Relaxed structures from a DFT study of randomly placed Nb vacancies in Al3Nb (I4/mmm); D022 structure, 3.1 per 100 lattice sites, or 12% of the Nb sites

They can include metastable forms, forms that only their symmetry keeps from distorting, and reference structures, such as a clean host or a free molecule. Many lattices were held, and may come from another functional. Learned potentials proposed many of the starting structures, and made any amorphous part.

A periodic cell (144 Al and 42 Nb atoms), relaxed in PBEsol with the lattice free:
186
Lattice="-7.6351 7.6356 -8.5757 3.8192 11.4482 8.5697 11.4507 3.82 -8.5719" pbc="T T T"
Al 1.904 11.457 -14.988
Nb 5.733 9.542 -12.863
Nb 1.877 9.562 -12.859
Al 3.815 11.452 -12.853
Nb 5.719 13.37 -12.865
Al 1.949 11.456 -10.764
Al 1.899 7.641 -10.717
Al 5.724 7.646 -10.727
Al 3.811 9.541 -10.699
Al 7.626 9.547 -10.727
Al -0.004 9.553 -10.744
Al -1.911 11.461 -10.669
Al 5.721 11.458 -10.718
Al 0.001 13.355 -10.722
Al 3.805 13.37 -10.718
Al 7.638 13.362 -10.73
Al 5.723 15.253 -10.706
Al 1.903 5.728 -8.557
Al 9.549 5.737 -8.598
Nb 7.632 7.637 -8.576
Nb -3.798 7.658 -8.596
Nb -0.003 7.65 -8.581
Nb 3.8 7.651 -8.559
Al 5.725 9.544 -8.559
Al 9.541 9.546 -8.572
Al -1.803 9.66 -8.63
Al 1.791 9.663 -8.587
Nb -3.828 11.441 -8.559
Nb 3.809 11.452 -8.568
Nb 7.635 11.46 -8.573
Al 1.791 13.246 -8.594
Al 5.72 13.361 -8.588
Nb -0.001 15.267 -8.575
Nb 3.803 15.255 -8.583
Nb 7.631 15.27 -8.587
Al 5.716 17.17 -8.63
Nb 3.817 19.079 -8.58
Nb 7.635 19.079 -8.596
Al 5.711 5.743 -8.514
Al 11.435 9.541 -6.461
Al 1.908 19.062 -6.456
Al 5.721 3.827 -6.448
Al -3.818 5.724 -6.424
Al 0.01 5.727 -6.418
Al 3.791 5.719 -6.414
Al 7.649 5.726 -6.417
Al 11.439 5.726 -6.424
Al -5.728 7.643 -6.442
Al -1.911 7.635 -6.447
Al 1.922 7.647 -6.427
Al 9.536 7.639 -6.404
Al 5.727 7.655 -6.435
Al -3.81 9.538 -6.428
Al 0.001 9.521 -6.415
Al 3.813 9.532 -6.426
Al 7.647 9.541 -6.422
Al -1.935 11.443 -6.42
Al 1.928 11.45 -6.414
Al 5.724 11.449 -6.429
Al 9.549 11.461 -6.412
Al -0.007 13.372 -6.437
Al 3.812 13.365 -6.444
Al 7.637 13.359 -6.43
Al -1.89 15.28 -6.415
Al 1.904 15.272 -6.445
Al 5.728 15.267 -6.433
Al 9.556 15.261 -6.419
Al 3.825 17.177 -6.424
Al 7.641 17.178 -6.44
Al 5.719 19.076 -6.428
Al 9.548 19.092 -6.426
Al 3.834 21.007 -6.43
Al 7.629 20.994 -6.444
Al -0.094 3.711 -4.282
Nb -1.909 5.71 -4.292
Nb 1.912 5.7 -4.279
Nb 9.534 5.724 -4.287
Al 7.521 7.518 -4.263
Al -3.817 7.633 -4.292
Al 0.004 7.627 -4.29
Al 11.544 7.732 -4.292
Nb -1.921 9.544 -4.303
Nb 1.926 9.528 -4.281
Nb 5.736 9.543 -4.283
Nb 9.543 9.532 -4.29
Al 0.004 11.441 -4.342
Al 11.549 11.353 -4.301
Al -3.924 11.55 -4.31
Al 3.818 11.453 -4.289
Al 7.648 11.454 -4.283
Nb -1.914 13.35 -4.31
Nb 1.899 13.372 -4.291
Nb 5.731 13.359 -4.289
Nb 9.569 13.364 -4.277
Al -0.01 15.288 -4.311
Al 3.818 15.271 -4.296
Al 7.643 15.269 -4.289
Al 11.564 15.373 -4.283
Nb 1.915 17.192 -4.286
Nb 5.725 17.188 -4.3
Nb 9.555 17.182 -4.286
Al 7.628 19.099 -4.291
Al 3.712 19.194 -4.289
Al 4.022 3.83 -4.228
Al 7.44 3.849 -4.238
Al 3.935 7.51 -4.23
Al 1.907 3.835 -2.165
Al 3.832 5.695 -2.161
Al 1.888 7.634 -2.181
Al 9.536 7.626 -2.162
Al 3.816 9.57 -2.178
Al -1.909 11.435 -2.162
Al 9.545 11.452 -2.157
Al -0.001 13.358 -2.153
Al 3.818 13.356 -2.154
Al 11.435 13.356 -2.166
Al -1.913 15.272 -2.163
Al 5.726 15.267 -2.151
Al 9.545 15.266 -2.158
Al 0 17.18 -2.164
Al 3.83 17.184 -2.167
Al 0.022 1.911 -2.121
Al 3.793 1.935 -2.13
Al -1.905 3.835 -2.12
Al 0.017 5.716 -2.142
Al -1.903 7.624 -2.145
Al 5.705 7.631 -2.117
Al 0.009 9.544 -2.139
Al 7.635 9.527 -2.143
Al 11.429 9.536 -2.13
Al 5.738 11.448 -2.129
Al 1.9 11.453 -2.14
Al 13.363 11.476 -2.127
Al -3.801 13.355 -2.138
Al 7.638 13.358 -2.144
Al 1.905 15.274 -2.145
Al 13.366 15.253 -2.123
Al 7.636 17.186 -2.14
Al 11.432 17.177 -2.117
Al 1.905 19.066 -2.114
Al 5.715 5.731 -0.057
Al 1.908 1.906 -0.013
Nb 0.016 3.833 0.011
Al 2.019 5.826 0.023
Nb 0.012 7.633 -0.001
Al 2.028 9.423 0.01
Al 5.613 9.431 -0.009
Al -1.898 9.545 -0.003
Al 9.537 9.533 -0.005
Nb 0.024 11.439 -0.002
Nb 7.628 11.436 0.008
Nb 3.812 11.45 -0.002
Al -1.899 13.347 -0.008
Al 1.907 13.357 0.036
Al 5.734 13.356 0.017
Al 13.355 13.359 -0.01
Nb 0.006 15.263 -0.001
Nb 3.812 15.26 -0.004
Nb 7.641 15.267 0.011
Nb 11.445 15.278 0.016
Al -1.899 17.181 -0.018
Al 1.909 17.178 -0.005
Al 9.543 13.349 0.059
Al 1.905 3.789 2.11
Al 3.829 5.739 2.108
Al 1.911 7.634 2.135
Al 7.628 9.549 2.149
Al 1.901 11.423 2.097
Al -0.009 13.355 2.116
Al 3.837 13.356 2.118
Al 7.611 13.372 2.145
Al 1.913 15.278 2.116
Al 0.003 9.534 2.153
Al 3.828 9.575 2.193
Al 5.737 11.441 2.157
Al 5.728 15.27 2.174
Al 3.726 7.541 4.233
Nb 1.912 9.544 4.282
Nb 5.708 9.557 4.275
Al 3.723 11.558 4.275
Al 7.732 11.557 4.284
Nb 5.735 13.369 4.281
Al 0.109 15.158 4.28
Al 3.827 9.541 6.402
Al 5.729 11.446 6.399
Nb 3.818 11.446 8.562

A periodic cell (144 Al and 42 Nb atoms), relaxed in PBEsol with the lattice free:
186
Lattice="13.3561 -1.9069 -4.2873 -1.9083 5.7227 -12.8639 5.7258 13.3557 4.289" pbc="T T T"
Al 9.541 3.831 -15.017
Al 7.622 5.726 -14.999
Al 11.46 5.724 -15.006
Al 11.336 3.71 -12.859
Nb -1.9 5.715 -12.853
Nb 5.73 5.717 -12.853
Nb 9.533 5.716 -12.859
Al 11.473 7.609 -12.859
Nb 5.717 9.52 -12.859
Nb 13.358 9.546 -12.872
Al 7.628 11.433 -12.861
Al 11.447 11.447 -12.862
Nb 13.364 13.357 -12.851
Al 7.733 3.706 -12.846
Al 3.708 7.52 -12.841
Al 7.624 7.622 -12.813
Nb 9.547 9.513 -12.85
Al 15.27 15.261 -12.817
Al 5.738 3.814 -10.756
Al 13.339 3.825 -10.768
Al 11.468 1.902 -10.677
Al 9.55 3.838 -10.688
Al -0.014 5.728 -10.674
Al 3.81 5.704 -10.692
Al 7.623 5.713 -10.734
Al 11.452 5.718 -10.707
Al 1.908 7.641 -10.697
Al 5.699 7.626 -10.744
Al 9.566 7.624 -10.73
Al 13.356 7.636 -10.715
Al -0.002 9.541 -10.736
Al 3.823 9.542 -10.726
Al 7.631 9.544 -10.733
Al 11.453 9.54 -10.711
Al 1.908 11.443 -10.713
Al 5.717 11.436 -10.71
Al 9.543 11.436 -10.709
Al 13.357 11.446 -10.709
Al 3.825 13.348 -10.72
Al 11.445 13.349 -10.708
Al 15.271 13.34 -10.735
Al 7.634 13.353 -10.731
Al 5.723 15.267 -10.708
Al 9.548 15.263 -10.714
Al 13.349 15.267 -10.733
Al 11.448 17.175 -10.692
Al 9.533 1.899 -8.61
Al 5.595 2.03 -8.579
Nb 0.003 3.82 -8.579
Nb 7.646 3.806 -8.585
Nb 11.434 3.818 -8.581
Al 2.022 5.608 -8.575
Al 13.458 5.613 -8.58
Al 5.719 5.708 -8.572
Al 9.435 5.838 -8.563
Nb 0.023 7.592 -8.582
Nb 3.81 7.632 -8.579
Nb 11.457 7.619 -8.576
Al 5.829 9.418 -8.561
Al 1.904 9.542 -8.581
Al 13.357 9.544 -8.564
Nb 3.83 11.429 -8.582
Nb 7.631 11.433 -8.58
Nb 11.442 11.435 -8.564
Nb 15.268 11.458 -8.576
Al 9.549 13.347 -8.559
Al 1.928 13.352 -8.567
Al 5.729 13.351 -8.573
Al 13.441 13.45 -8.571
Al 17.091 13.454 -8.574
Nb 3.83 15.277 -8.569
Nb 7.643 15.262 -8.586
Nb 11.442 15.277 -8.572
Al 5.842 17.272 -8.555
Al 9.452 9.435 -8.531
Al 9.436 17.286 -8.526
Al 3.815 5.706 -6.466
Al 1.909 7.645 -6.46
Al 11.469 9.542 -6.466
Al 9.539 11.47 -6.467
Al 9.541 15.232 -6.462
Al 3.846 17.162 -6.469
Al 9.54 0.013 -6.427
Al 13.353 0.014 -6.434
Al 3.814 1.884 -6.395
Al 7.63 1.909 -6.432
Al 11.447 1.905 -6.438
Al 1.91 3.819 -6.431
Al 5.731 3.81 -6.418
Al 9.548 3.819 -6.432
Al 13.337 3.823 -6.413
Al 7.633 5.719 -6.422
Al 11.443 5.737 -6.438
Al 15.261 5.742 -6.414
Al 5.699 7.628 -6.399
Al 9.538 7.638 -6.432
Al 13.345 7.626 -6.424
Al 3.825 9.546 -6.434
Al 7.641 9.536 -6.428
Al 15.261 9.548 -6.423
Al 1.915 11.449 -6.447
Al 5.731 11.439 -6.431
Al 13.345 11.459 -6.431
Al 11.452 13.347 -6.419
Al 15.263 13.348 -6.413
Al 3.841 13.356 -6.419
Al 7.622 13.354 -6.395
Al 5.742 15.258 -6.419
Al 13.335 15.255 -6.398
Al 7.641 17.161 -6.422
Al 7.626 0.007 -4.276
Al 11.458 0.012 -4.284
Nb 1.91 1.921 -4.277
Nb 5.709 1.92 -4.285
Nb 9.543 1.914 -4.285
Nb 13.373 1.904 -4.297
Al 7.629 3.813 -4.303
Al 11.453 3.818 -4.294
Al 0.1 3.925 -4.309
Al 3.719 3.937 -4.334
Nb 9.537 5.728 -4.282
Nb 13.35 5.735 -4.292
Nb 5.735 5.75 -4.306
Al 3.706 7.526 -4.314
Al 15.257 7.635 -4.292
Al 7.737 7.743 -4.336
Al 11.338 7.742 -4.302
Nb 1.91 9.543 -4.29
Nb 5.719 9.53 -4.291
Nb 13.344 9.548 -4.277
Nb 17.156 9.548 -4.276
Al 7.723 11.349 -4.3
Al 11.336 11.348 -4.285
Al 3.833 11.459 -4.288
Al 15.254 11.47 -4.296
Nb 5.743 13.369 -4.283
Nb 9.537 13.355 -4.276
Nb 13.326 13.374 -4.289
Nb 17.175 13.375 -4.292
Al 7.74 15.37 -4.285
Al 5.726 0.002 -2.152
Al 3.824 1.936 -2.181
Al 7.624 5.731 -2.152
Al 11.451 5.724 -2.153
Al 5.726 7.635 -2.167
Al 13.35 7.63 -2.153
Al 5.725 11.459 -2.155
Al 13.351 11.459 -2.153
Al 3.827 13.366 -2.154
Al 7.622 13.362 -2.174
Al 11.448 13.359 -2.165
Al 5.736 15.264 -2.153
Al 7.628 1.916 -2.131
Al 11.447 1.902 -2.147
Al 1.896 3.803 -2.117
Al 5.731 3.81 -2.145
Al 9.539 3.808 -2.137
Al 13.362 3.814 -2.14
Al 3.828 5.729 -2.137
Al 15.266 5.722 -2.141
Al 9.538 7.617 -2.128
Al 3.823 9.538 -2.15
Al 7.615 9.541 -2.135
Al 11.459 9.541 -2.125
Al 15.261 9.546 -2.139
Al 17.177 11.449 -2.149
Al 9.535 11.47 -2.123
Al 2.018 1.795 -0.007
Nb 3.809 3.814 -0.015
Al 1.898 5.729 -0.046
Al 5.734 5.72 -0.01
Nb 3.814 7.622 -0.003
Nb 7.636 7.636 -0.013
Nb 11.444 7.629 -0.006
Al 5.718 9.543 -0.011
Al 9.539 9.538 -0.043
Al 13.357 9.544 0.002
Nb 11.443 11.447 0.009
Nb 7.63 11.455 0.006
Nb 15.278 11.454 0.011
Al 5.719 13.367 0.005
Al 9.541 13.359 0.024
Al 3.82 9.545 2.148
Al 9.545 11.43 2.13
Al 7.624 13.359 2.132
Al 5.726 11.444 2.154

A periodic cell (144 Al and 42 Nb atoms), relaxed in PBEsol with the lattice free:
186
Lattice="-1.9122 -13.3624 -4.2944 13.3641 -1.9071 -4.2911 5.7231 -5.7164 12.8571" pbc="T T T"
Al 9.547 -15.268 -6.441
Al 7.646 -13.353 -6.44
Al 11.449 -13.351 -6.423
Al 9.553 -11.443 -6.438
Al 11.468 -9.543 -6.424
Al 11.448 -3.81 -4.364
Al 7.655 -15.266 -4.291
Al 11.452 -15.263 -4.302
Nb 1.913 -13.361 -4.291
Nb 5.72 -13.362 -4.284
Nb 9.559 -13.347 -4.299
Al 7.637 -11.451 -4.293
Al 3.804 -11.434 -4.286
Al 11.568 -11.349 -4.31
Nb 5.729 -9.537 -4.296
Nb 9.547 -9.544 -4.297
Al 11.563 -7.739 -4.332
Al 7.627 -7.62 -4.298
Nb 9.556 -5.736 -4.303
Al 11.452 -17.18 -2.159
Al 5.747 -15.265 -2.176
Al 9.544 -15.267 -2.158
Al 13.361 -15.26 -2.152
Al -0.002 -13.355 -2.156
Al 11.447 -13.359 -2.164
Al 3.814 -13.337 -2.178
Al 9.548 -11.454 -2.166
Al -0.001 -9.557 -2.179
Al 1.914 -7.631 -2.172
Al 5.716 -7.631 -2.155
Al 9.551 -7.629 -2.17
Al 13.364 -7.644 -2.159
Al 5.725 -3.821 -2.154
Al 7.633 -13.348 -2.143
Al 13.359 -11.474 -2.121
Al 1.9 -11.448 -2.131
Al 5.728 -11.447 -2.142
Al 3.805 -9.546 -2.147
Al 7.632 -9.538 -2.148
Al 11.436 -9.543 -2.127
Al 3.814 -5.718 -2.138
Al 7.629 -5.726 -2.142
Al 11.465 -5.731 -2.149
Al 9.561 -3.817 -2.147
Al 13.362 -3.816 -2.14
Al 7.634 -1.911 -2.138
Al 9.541 -17.191 -0.01
Al 13.36 -17.177 -0.031
Nb -0.005 -15.256 -0.018
Nb 7.623 -15.264 -0.016
Nb 11.434 -15.27 -0.007
Al 2.018 -13.467 -0.007
Al 5.613 -13.458 -0.007
Al 13.356 -13.365 -0.01
Al 9.543 -13.345 -0.013
Nb 0.008 -11.467 -0.006
Nb 7.614 -11.46 -0.002
Nb 3.802 -11.449 -0.005
Nb 11.468 -11.431 -0.029
Al 5.718 -9.546 -0.006
Al 9.537 -9.55 -0.015
Al 1.787 -9.443 0.005
Al 13.474 -9.435 -0.031
Nb 3.807 -7.648 0.011
Nb 7.633 -7.635 -0.004
Nb 11.462 -7.634 -0.017
Al 1.798 -5.833 0.023
Al 13.489 -5.843 -0.019
Al 5.727 -5.725 0.016
Al 9.554 -5.725 -0.003
Nb -0.002 -3.806 -0.019
Nb 3.807 -3.829 0.019
Nb 7.645 -3.813 0.005
Nb 11.485 -3.83 -0.015
Al 1.909 -1.904 -0.036
Al 5.725 -1.917 0.037
Al 13.356 -19.087 2.121
Al 7.639 -17.184 2.131
Al 11.454 -17.172 2.134
Al 15.263 -17.167 2.145
Al 1.896 -15.27 2.135
Al 5.739 -15.273 2.148
Al 9.536 -15.265 2.14
Al 13.364 -15.272 2.145
Al 11.461 -13.353 2.13
Al 7.629 -13.348 2.123
Al 15.251 -13.344 2.136
Al 1.907 -11.453 2.112
Al 5.723 -11.45 2.12
Al 9.538 -11.447 2.135
Al 13.366 -11.437 2.14
Al 3.803 -9.542 2.141
Al 7.636 -9.537 2.132
Al 11.464 -9.543 2.119
Al 1.902 -7.633 2.141
Al 5.721 -7.635 2.148
Al 9.544 -7.634 2.139
Al 3.82 -5.727 2.131
Al 7.643 -5.729 2.147
Al 11.466 -5.722 2.128
Al 1.911 -3.806 2.123
Al 5.73 -3.824 2.14
Al 3.809 -1.908 2.139
Al 3.814 -13.337 2.159
Al 15.28 -9.56 2.167
Al 13.353 -7.63 2.167
Al 15.269 -5.714 2.153
Al 9.547 -3.824 2.151
Al 3.81 -15.281 4.24
Al 15.389 -7.744 4.238
Al 11.453 -19.073 4.279
Al 15.268 -19.07 4.262
Nb 5.71 -17.194 4.267
Nb 9.529 -17.186 4.281
Nb 13.373 -17.155 4.271
Al 7.633 -15.271 4.265
Al 11.453 -15.264 4.277
Al 15.381 -15.146 4.287
Nb 1.908 -13.365 4.275
Nb 5.717 -13.369 4.275
Nb 9.551 -13.352 4.277
Nb 13.384 -13.342 4.278
Al 3.817 -11.443 4.329
Al 7.625 -11.445 4.296
Al 11.463 -11.44 4.278
Al 15.493 -11.446 4.263
Nb 1.901 -9.544 4.275
Nb 5.714 -9.517 4.31
Nb 9.548 -9.536 4.279
Nb 13.379 -9.544 4.272
Al 7.639 -7.635 4.333
Al 11.457 -7.626 4.282
Al 3.694 -7.509 4.335
Nb 5.742 -5.727 4.283
Nb 9.525 -5.716 4.29
Nb 13.382 -5.739 4.275
Al 3.808 -3.83 4.29
Al 7.527 -3.706 4.288
Al 9.537 -19.076 6.409
Al 3.811 -17.169 6.394
Al 7.637 -17.172 6.408
Al 11.447 -17.164 6.418
Al 5.719 -15.261 6.432
Al 9.539 -15.251 6.417
Al 13.366 -15.265 6.405
Al 3.811 -13.377 6.4
Al 7.622 -13.351 6.425
Al 11.45 -13.346 6.429
Al 15.242 -13.333 6.439
Al 5.725 -11.438 6.43
Al 9.541 -11.435 6.43
Al 13.359 -11.439 6.407
Al 3.812 -9.544 6.389
Al 7.624 -9.544 6.428
Al 11.449 -9.541 6.44
Al 15.251 -9.542 6.419
Al 5.731 -7.636 6.393
Al 9.563 -7.63 6.4
Al 13.367 -7.624 6.409
Al 17.191 -7.614 6.413
Al 3.813 -5.736 6.435
Al 7.635 -5.697 6.409
Al 11.45 -5.717 6.441
Al 17.167 -11.432 6.455
Al 5.717 -3.839 6.46
Nb 3.81 -19.07 8.546
Al 5.725 -17.167 8.564
Nb 3.814 -15.249 8.567
Nb 7.607 -15.222 8.571
Al 9.533 -13.34 8.57
Al 5.595 -13.22 8.602
Nb 7.612 -11.423 8.575
Nb 11.42 -11.423 8.577
Al 13.359 -9.542 8.556
Al 5.569 -9.417 8.58
Al 9.409 -9.41 8.572
Nb 11.444 -7.628 8.573
Nb 15.264 -7.624 8.565
Al 5.716 -5.942 8.55
Al 9.431 -5.83 8.576
Nb 3.826 -3.826 8.552
Al 5.699 -11.417 10.666
Al 7.627 -9.555 10.73
Al 5.723 -7.619 10.725
Al 9.558 -7.623 10.741
Al 7.618 -5.705 10.708
